Relaxed structures from a DFT study of SiF4 adsorbed on Ni/Si-terminated NiSi(010) (axes b < a < c)

They can include metastable forms and reference structures, such as a clean host or a free molecule. Learned potentials proposed many of the starting structures, and made any amorphous part.

A slab (F4Ni40Si41), relaxed in rev-vdW-DF2 with the first 32 atoms held:
85
Lattice="11.2008 0 0 -5.6004 10.3126 0 0 0 25" pbc="T T F"
Ni 1.742 0.04 6
Ni 7.342 0.04 6
Si -0.473 0.931 6
Si 5.128 0.931 6
Ni 1.058 2.618 6
Ni 6.659 2.618 6
Si 3.273 3.509 6
Si 8.873 3.509 6
Ni 1.742 5.196 6
Ni 7.343 5.196 6
Si -0.473 6.087 6
Si 5.128 6.087 6
Ni 1.058 7.774 6
Ni 6.659 7.774 6
Si -2.328 8.666 6
Si 3.273 8.666 6
Si 2.328 1.647 7.682
Si 7.928 1.647 7.682
Ni -1.058 2.538 7.682
Ni 4.542 2.538 7.682
Si 0.473 4.225 7.682
Si 6.073 4.225 7.682
Ni -1.742 5.117 7.682
Ni 3.858 5.117 7.682
Si -3.273 6.803 7.682
Si 2.328 6.803 7.682
Ni -1.058 7.695 7.682
Ni 4.542 7.695 7.682
Si 0.473 9.382 7.682
Si 6.073 9.382 7.682
Ni -1.742 10.273 7.682
Ni 3.858 10.273 7.682
Si -0.462 0.939 9.349
Si 5.138 0.94 9.35
Si -0.461 6.097 9.349
Ni 1.746 0.05 9.357
Ni 7.347 0.049 9.357
Ni 1.058 2.631 9.357
Ni 6.658 2.631 9.357
Si 3.267 3.518 9.352
Si 8.865 3.515 9.35
Ni 1.747 5.205 9.358
Ni 7.346 5.205 9.357
Si 5.138 6.096 9.351
Ni 1.059 7.788 9.358
Ni 6.658 7.787 9.357
Si -2.336 8.674 9.35
Si 3.267 8.673 9.352
Si 2.334 1.643 11.044
Si 7.935 1.643 11.043
Ni -1.076 2.544 11.025
Ni 4.525 2.545 11.026
Si 0.463 4.217 11.038
Si 6.067 4.219 11.041
Ni -1.726 5.125 11.021
Ni 3.878 5.127 11.03
Si -3.266 6.8 11.042
Si 2.338 6.801 11.043
Ni -1.076 7.705 11.024
Ni 4.526 7.703 11.028
Si 0.465 9.38 11.04
Si 6.067 9.377 11.041
Ni -1.724 10.284 11.026
Ni 3.877 10.284 11.025
Ni 1.739 0.073 12.583
Ni 7.338 0.074 12.582
Ni 1.06 2.654 12.584
Ni 6.662 2.653 12.584
Ni 1.736 5.228 12.575
Ni 7.343 5.228 12.581
Ni 1.06 7.81 12.578
Ni 6.663 7.811 12.584
Si -0.394 0.916 12.664
Si 5.206 0.917 12.665
Si 3.192 3.49 12.668
Si 8.795 3.49 12.67
Si -0.396 6.072 12.65
Si 5.213 6.073 12.662
Si -2.406 8.649 12.669
Si 3.193 8.652 12.667
F 2.614 6.097 15.667
F 0.726 7.844 15.861
F 0.208 5.343 16.202
Si 1.279 6.477 16.414
F 1.577 6.627 17.952

A slab (F4Ni40Si41), relaxed in rev-vdW-DF2 with the first 32 atoms held:
85
Lattice="11.2008 0 0 -5.6004 10.3126 0 0 0 25" pbc="T T F"
Ni 1.742 0.04 6
Ni 7.342 0.04 6
Si -0.473 0.931 6
Si 5.128 0.931 6
Ni 1.058 2.618 6
Ni 6.659 2.618 6
Si 3.273 3.509 6
Si 8.873 3.509 6
Ni 1.742 5.196 6
Ni 7.343 5.196 6
Si -0.473 6.087 6
Si 5.128 6.087 6
Ni 1.058 7.774 6
Ni 6.659 7.774 6
Si -2.328 8.666 6
Si 3.273 8.666 6
Si 2.328 1.647 7.682
Si 7.928 1.647 7.682
Ni -1.058 2.538 7.682
Ni 4.542 2.538 7.682
Si 0.473 4.225 7.682
Si 6.073 4.225 7.682
Ni -1.742 5.117 7.682
Ni 3.858 5.117 7.682
Si -3.273 6.803 7.682
Si 2.328 6.803 7.682
Ni -1.058 7.695 7.682
Ni 4.542 7.695 7.682
Si 0.473 9.382 7.682
Si 6.073 9.382 7.682
Ni -1.742 10.273 7.682
Ni 3.858 10.273 7.682
Si 5.139 0.939 9.349
Si -0.462 6.096 9.35
Ni 1.746 0.05 9.357
Ni 7.347 0.049 9.357
Si -0.463 0.94 9.351
Ni 1.058 2.631 9.357
Ni 6.659 2.631 9.357
Si 3.265 3.518 9.351
Si 8.866 3.515 9.352
Ni 1.746 5.206 9.358
Ni 7.347 5.205 9.357
Si 5.138 6.096 9.351
Ni 1.058 7.788 9.358
Ni 6.658 7.788 9.357
Si -2.336 8.673 9.35
Si 3.267 8.673 9.351
Si 2.336 1.644 11.042
Si 7.933 1.642 11.044
Ni -1.077 2.545 11.031
Ni 4.527 2.545 11.021
Si 0.464 4.216 11.04
Si 6.067 4.22 11.04
Ni -1.726 5.126 11.023
Ni 3.878 5.127 11.027
Si -3.267 6.8 11.043
Si 2.338 6.802 11.042
Ni -1.076 7.704 11.025
Ni 4.526 7.703 11.027
Si 0.465 9.379 11.04
Si 6.067 9.377 11.041
Ni -1.724 10.283 11.024
Ni 3.877 10.283 11.026
Ni 1.74 0.074 12.582
Ni 7.337 0.073 12.583
Ni 1.065 2.653 12.585
Ni 6.659 2.654 12.584
Ni 1.74 5.228 12.575
Ni 7.339 5.229 12.583
Si -0.391 6.076 12.648
Ni 1.061 7.812 12.579
Ni 6.662 7.81 12.584
Si -0.392 0.915 12.663
Si 5.204 0.917 12.665
Si 3.198 3.489 12.666
Si 8.79 3.492 12.669
Si 5.208 6.073 12.664
Si -2.407 8.648 12.669
Si 3.193 8.649 12.67
F 0.193 3.551 15.686
F 2.048 5.339 15.843
F -0.417 5.997 16.211
Si 0.659 4.867 16.418
F 0.813 4.572 17.956

A slab (F4Ni40Si41), relaxed in rev-vdW-DF2 with the first 32 atoms held:
85
Lattice="11.2008 0 0 -5.6004 10.3126 0 0 0 25" pbc="T T F"
Ni 1.742 0.04 6
Ni 7.342 0.04 6
Si -0.473 0.931 6
Si 5.128 0.931 6
Ni 1.058 2.618 6
Ni 6.659 2.618 6
Si 3.273 3.509 6
Si 8.873 3.509 6
Ni 1.742 5.196 6
Ni 7.343 5.196 6
Si -0.473 6.087 6
Si 5.128 6.087 6
Ni 1.058 7.774 6
Ni 6.659 7.774 6
Si -2.328 8.666 6
Si 3.273 8.666 6
Si 2.328 1.647 7.682
Si 7.928 1.647 7.682
Ni -1.058 2.538 7.682
Ni 4.542 2.538 7.682
Si 0.473 4.225 7.682
Si 6.073 4.225 7.682
Ni -1.742 5.117 7.682
Ni 3.858 5.117 7.682
Si -3.273 6.803 7.682
Si 2.328 6.803 7.682
Ni -1.058 7.695 7.682
Ni 4.542 7.695 7.682
Si 0.473 9.382 7.682
Si 6.073 9.382 7.682
Ni -1.742 10.273 7.682
Ni 3.858 10.273 7.682
Si -0.462 0.939 9.35
Si 5.139 0.939 9.35
Si 5.139 6.097 9.349
Ni 1.746 0.049 9.357
Ni 7.346 0.05 9.357
Ni 1.058 2.631 9.357
Ni 6.659 2.631 9.357
Si 3.265 3.515 9.35
Si 8.867 3.518 9.352
Ni 1.746 5.205 9.357
Ni 7.347 5.205 9.359
Si -0.463 6.096 9.351
Ni 1.057 7.787 9.357
Ni 6.659 7.788 9.358
Si -2.334 8.673 9.352
Si 3.265 8.674 9.35
Si 2.334 1.643 11.043
Si 7.935 1.643 11.043
Ni -1.075 2.545 11.025
Ni 4.524 2.544 11.025
Si 0.467 4.219 11.041
Si 6.063 4.217 11.038
Ni -1.722 5.127 11.03
Ni 3.874 5.125 11.021
Si -3.263 6.801 11.043
Si 2.335 6.8 11.042
Ni -1.074 7.703 11.028
Ni 4.524 7.705 11.024
Si 0.466 9.377 11.041
Si 6.065 9.379 11.04
Ni -1.723 10.284 11.025
Ni 3.877 10.284 11.026
Ni 1.738 0.074 12.583
Ni 7.339 0.073 12.583
Ni 1.062 2.653 12.584
Ni 6.66 2.654 12.584
Ni 1.742 5.228 12.581
Ni 7.336 5.228 12.574
Si 5.204 6.072 12.65
Ni 1.063 7.811 12.584
Ni 6.66 7.81 12.579
Si -0.395 0.917 12.665
Si 5.207 0.916 12.665
Si 3.194 3.49 12.67
Si 8.792 3.489 12.667
Si -0.387 6.073 12.661
Si 3.195 8.649 12.669
Si -2.408 8.651 12.668
F -2.973 6.012 15.656
F 6.316 7.726 15.91
F 5.834 5.208 16.175
Si 6.89 6.35 16.418
F 7.192 6.457 17.959

A slab (F4Ni40Si41), relaxed in rev-vdW-DF2 with the first 32 atoms held:
85
Lattice="11.2008 0 0 -5.6004 10.3126 0 0 0 25" pbc="T T F"
Ni 1.742 0.04 6
Ni 7.342 0.04 6
Si -0.473 0.931 6
Si 5.128 0.931 6
Ni 1.058 2.618 6
Ni 6.659 2.618 6
Si 3.273 3.509 6
Si 8.873 3.509 6
Ni 1.742 5.196 6
Ni 7.343 5.196 6
Si -0.473 6.087 6
Si 5.128 6.087 6
Ni 1.058 7.774 6
Ni 6.659 7.774 6
Si -2.328 8.666 6
Si 3.273 8.666 6
Si 2.328 1.647 7.682
Si 7.928 1.647 7.682
Ni -1.058 2.538 7.682
Ni 4.542 2.538 7.682
Si 0.473 4.225 7.682
Si 6.073 4.225 7.682
Ni -1.742 5.117 7.682
Ni 3.858 5.117 7.682
Si -3.273 6.803 7.682
Si 2.328 6.803 7.682
Ni -1.058 7.695 7.682
Ni 4.542 7.695 7.682
Si 0.473 9.382 7.682
Si 6.073 9.382 7.682
Ni -1.742 10.273 7.682
Ni 3.858 10.273 7.682
Si -0.461 0.94 9.349
Si 5.14 6.094 9.349
Ni 1.747 0.049 9.357
Ni 7.346 0.05 9.357
Si 5.138 0.94 9.351
Ni 1.058 2.631 9.357
Ni 6.658 2.631 9.357
Si 3.266 3.516 9.351
Si 8.866 3.516 9.351
Ni 1.746 5.205 9.356
Ni 7.347 5.205 9.357
Si -0.463 6.097 9.351
Ni 1.058 7.787 9.359
Ni 6.659 7.787 9.357
Si -2.334 8.673 9.352
Si 3.265 8.674 9.35
Si 2.334 1.644 11.044
Si 7.935 1.645 11.043
Ni -1.075 2.546 11.027
Ni 4.525 2.546 11.025
Si 0.466 4.22 11.041
Si 6.067 4.22 11.041
Ni -1.724 5.126 11.025
Ni 3.878 5.124 11.025
Si -3.268 6.798 11.043
Si 2.338 6.796 11.04
Ni -1.077 7.702 11.031
Ni 4.528 7.701 11.021
Si 0.462 9.379 11.04
Si 6.066 9.378 11.04
Ni -1.725 10.284 11.027
Ni 3.877 10.285 11.024
Ni 1.736 0.074 12.583
Ni 7.34 0.072 12.579
Ni 1.061 2.654 12.584
Ni 6.662 2.655 12.584
Ni 1.74 5.229 12.582
Ni 7.338 5.229 12.584
Ni 1.064 7.808 12.574
Ni 6.657 7.809 12.582
Si -0.395 0.917 12.665
Si 5.207 0.92 12.663
Si 3.193 3.491 12.67
Si 8.794 3.492 12.67
Si -0.392 6.07 12.661
Si 5.205 6.071 12.665
Si -2.415 8.648 12.666
Si 3.195 8.647 12.655
F 0.122 8.54 15.647
F 2.035 10.249 15.921
F 2.513 7.727 16.162
Si 1.459 8.869 16.415
F 1.154 8.96 17.956

A slab (F4Ni40Si41), relaxed in rev-vdW-DF2 with the first 32 atoms held:
85
Lattice="11.2008 0 0 -5.6004 10.3126 0 0 0 25" pbc="T T F"
Ni 1.742 0.04 6
Ni 7.342 0.04 6
Si -0.473 0.931 6
Si 5.128 0.931 6
Ni 1.058 2.618 6
Ni 6.659 2.618 6
Si 3.273 3.509 6
Si 8.873 3.509 6
Ni 1.742 5.196 6
Ni 7.343 5.196 6
Si -0.473 6.087 6
Si 5.128 6.087 6
Ni 1.058 7.774 6
Ni 6.659 7.774 6
Si -2.328 8.666 6
Si 3.273 8.666 6
Si 2.328 1.647 7.682
Si 7.928 1.647 7.682
Ni -1.058 2.538 7.682
Ni 4.542 2.538 7.682
Si 0.473 4.225 7.682
Si 6.073 4.225 7.682
Ni -1.742 5.117 7.682
Ni 3.858 5.117 7.682
Si -3.273 6.803 7.682
Si 2.328 6.803 7.682
Ni -1.058 7.695 7.682
Ni 4.542 7.695 7.682
Si 0.473 9.382 7.682
Si 6.073 9.382 7.682
Ni -1.742 10.273 7.682
Ni 3.858 10.273 7.682
Si -0.461 0.939 9.349
Si -0.461 6.097 9.35
Si 5.138 6.096 9.35
Ni 1.747 0.049 9.357
Ni 7.346 0.049 9.357
Si 5.138 0.939 9.351
Ni 1.059 2.631 9.358
Ni 6.658 2.631 9.357
Si 3.266 3.516 9.351
Si 8.866 3.518 9.351
Ni 1.747 5.205 9.356
Ni 7.346 5.206 9.358
Ni 1.058 7.788 9.357
Ni 6.659 7.788 9.357
Si -2.333 8.674 9.352
Si 3.265 8.673 9.35
Si 2.335 1.642 11.044
Si 7.935 1.642 11.042
Ni -1.073 2.545 11.022
Ni 4.525 2.544 11.028
Si 0.467 4.221 11.04
Si 6.062 4.219 11.039
Ni -1.721 5.13 11.025
Ni 3.875 5.127 11.024
Si -3.264 6.803 11.042
Si 2.335 6.8 11.043
Ni -1.074 7.704 11.028
Ni 4.525 7.703 11.024
Si 0.467 9.378 11.042
Si 6.066 9.378 11.04
Ni -1.723 10.283 11.028
Ni 3.877 10.283 11.024
Ni 1.737 0.072 12.584
Ni 7.341 0.074 12.584
Ni 1.06 2.653 12.582
Ni 6.663 2.654 12.582
Ni 1.74 5.229 12.582
Ni 7.339 5.23 12.572
Ni 1.063 7.811 12.584
Ni 6.66 7.811 12.582
Si -0.396 0.917 12.664
Si 5.209 0.916 12.666
Si 3.192 3.491 12.669
Si 8.795 3.493 12.653
Si -0.39 6.074 12.662
Si 5.206 6.074 12.659
Si -2.408 8.648 12.671
Si 3.195 8.649 12.668
F 8.066 5.742 15.757
F 6.238 3.928 15.896
F 8.712 3.299 16.252
Si 7.621 4.411 16.475
F 7.469 4.686 18.017
